Relaxed structures from a DFT study of B on Ga's site next to a vacancy of Ga in GaN (P63mc)

They can include metastable forms, forms that only their symmetry keeps from distorting, and reference structures, such as a clean host or a free molecule. Many lattices were held, and may come from another functional. Learned potentials proposed many of the starting structures, and made any amorphous part.

A supercell with the defect (1 B, 76 Ga and 78 N atoms, charge -3), relaxed in r2SCAN:
155
Lattice="11.1438 -2.7574 5.1846 -1.592 -8.2721 10.3692 6.3679 -5.5148 -10.3692" pbc="T T T"
N 7.95 -6.431 -8.421
Ga 6.371 -7.361 -7.773
N 4.789 -4.594 -5.874
N 6.378 -7.365 -5.825
N 12.783 -7.351 -5.818
N 9.566 -7.343 -5.835
Ga 9.55 -9.182 -5.186
Ga 4.787 -6.429 -5.196
Ga 7.963 -6.421 -5.202
Ga 11.17 -6.434 -5.19
Ga 6.355 -9.198 -5.141
N 9.554 -9.18 -3.253
N 4.771 -6.429 -3.258
N 7.969 -6.432 -3.263
N 6.343 -9.206 -3.205
N 12.736 -9.196 -3.227
N 15.92 -9.208 -3.223
N 11.153 -6.433 -3.233
N 3.189 -3.671 -3.239
N 6.366 -3.686 -3.23
Ga 15.958 -7.335 -2.666
Ga 11.125 -10.101 -2.574
Ga 14.328 -10.116 -2.583
Ga 9.544 -7.354 -2.593
Ga 12.745 -7.354 -2.594
Ga 4.776 -4.61 -2.576
Ga 7.955 -4.613 -2.575
Ga 7.95 -10.096 -2.532
Ga 6.369 -7.364 -2.54
Ga 4.806 -10.177 -2.447
N 8.099 -10.167 -0.692
N 6.37 -7.176 -0.696
N 6.114 -12.748 -0.567
N 4.596 -10.531 -0.594
N 11.181 -10.099 -0.628
N 14.343 -10.121 -0.634
N 3.215 -7.421 -0.633
N 12.749 -7.351 -0.637
N 9.567 -7.341 -0.643
N 4.736 -4.558 -0.628
N 7.989 -4.564 -0.626
N 11.15 -4.585 -0.63
N 3.135 -1.792 -0.633
Ga 14.329 -11.962 0.028
B 4.719 -11.926 -0.043
Ga 7.828 -11.855 -0.007
Ga 11.096 -11.944 -0.015
Ga 3.277 -9.305 -0.004
Ga 9.513 -9.201 -0.007
Ga 12.753 -9.197 0.009
Ga 4.811 -6.464 -0.008
Ga 7.93 -6.461 -0.008
Ga 11.143 -6.437 -0.002
Ga 14.346 -6.433 -0.016
Ga 6.366 -3.693 -0.009
Ga 3.163 -3.647 0.004
Ga 1.531 -0.838 -0.004
N 4.752 -11.964 1.678
N 7.948 -11.952 1.949
N 11.143 -11.955 1.948
N 9.56 -14.713 1.956
N 14.356 -11.974 1.979
N 3.174 -9.197 1.95
N 9.572 -9.189 1.959
N 12.755 -9.201 1.964
N 1.6 -6.44 1.951
N 4.768 -6.42 1.956
N 7.971 -6.418 1.96
N 11.153 -6.435 1.956
N 3.173 -3.667 1.959
N 6.369 -3.675 1.953
N 9.56 -3.652 1.976
N 6.374 -9.182 2.143
Ga 6.321 -12.831 2.507
Ga 4.818 -10.129 2.451
Ga 9.535 -12.86 2.574
Ga 12.745 -12.864 2.607
Ga 7.933 -10.087 2.552
Ga 11.146 -10.112 2.587
Ga 14.355 -10.134 2.6
Ga 3.201 -7.368 2.585
Ga 6.366 -7.381 2.556
Ga 9.545 -7.358 2.585
Ga 12.746 -7.36 2.591
Ga 1.59 -4.604 2.6
Ga 4.773 -4.597 2.586
Ga 7.968 -4.593 2.591
Ga 11.143 -4.596 2.597
Ga 3.179 -1.824 2.584
Ga 6.382 -1.839 2.594
N 6.345 -12.86 4.49
N 9.545 -12.874 4.536
N 1.583 -10.104 4.546
N 4.747 -10.144 4.506
N 11.155 -10.115 4.548
N 3.182 -7.351 4.548
N 9.552 -7.354 4.549
N 12.743 -7.376 4.547
N 4.778 -4.583 4.544
N 11.144 -4.619 4.548
N 14.502 -15.584 4.633
N 12.713 -12.869 4.551
N 7.988 -10.125 4.558
N 6.366 -7.311 4.564
N 1.586 -4.597 4.552
N 7.98 -4.573 4.552
Ga 6.356 -9.194 5.082
Ga 12.819 -14.698 5.177
Ga 7.947 -11.954 5.162
Ga 11.143 -11.959 5.18
Ga 4.773 -11.946 5.18
Ga 3.196 -9.201 5.171
Ga 9.555 -9.199 5.182
Ga 12.774 -9.234 5.178
Ga 11.151 -6.452 5.183
Ga 1.585 -6.44 5.201
Ga 4.773 -6.428 5.194
Ga 7.959 -6.424 5.184
Ga 6.377 -3.675 5.19
Ga 9.583 -3.656 5.194
N 12.738 -14.707 7.134
N 7.951 -11.959 7.127
N 11.137 -11.952 7.137
N 3.181 -9.188 7.135
N 6.357 -9.192 7.095
N 9.555 -9.191 7.139
N 1.557 -6.444 7.142
N 7.955 -6.436 7.143
N 11.145 -6.442 7.136
N 4.754 -6.429 7.154
Ga 7.943 -10.11 7.749
Ga 9.544 -12.865 7.779
Ga 12.742 -12.865 7.77
Ga 1.589 -10.1 7.779
Ga 4.778 -10.109 7.767
Ga 11.148 -10.113 7.768
Ga 6.352 -7.362 7.769
Ga 9.548 -7.352 7.777
Ga -0.049 -7.32 7.829
Ga 3.146 -7.342 7.801
N 4.773 -10.111 9.731
N 7.959 -10.096 9.708
N 11.144 -10.11 9.716
N 3.121 -7.369 9.748
N 6.354 -7.354 9.735
N 9.551 -7.348 9.721
Ga 7.965 -11.925 10.382
Ga 11.146 -11.937 10.386
Ga 3.171 -9.187 10.368
Ga 6.369 -9.193 10.379
Ga 9.551 -9.186 10.355
N 11.139 -11.931 12.344
N 6.391 -9.2 12.342
N 9.55 -9.2 12.275
Ga 8.011 -10.081 13.025
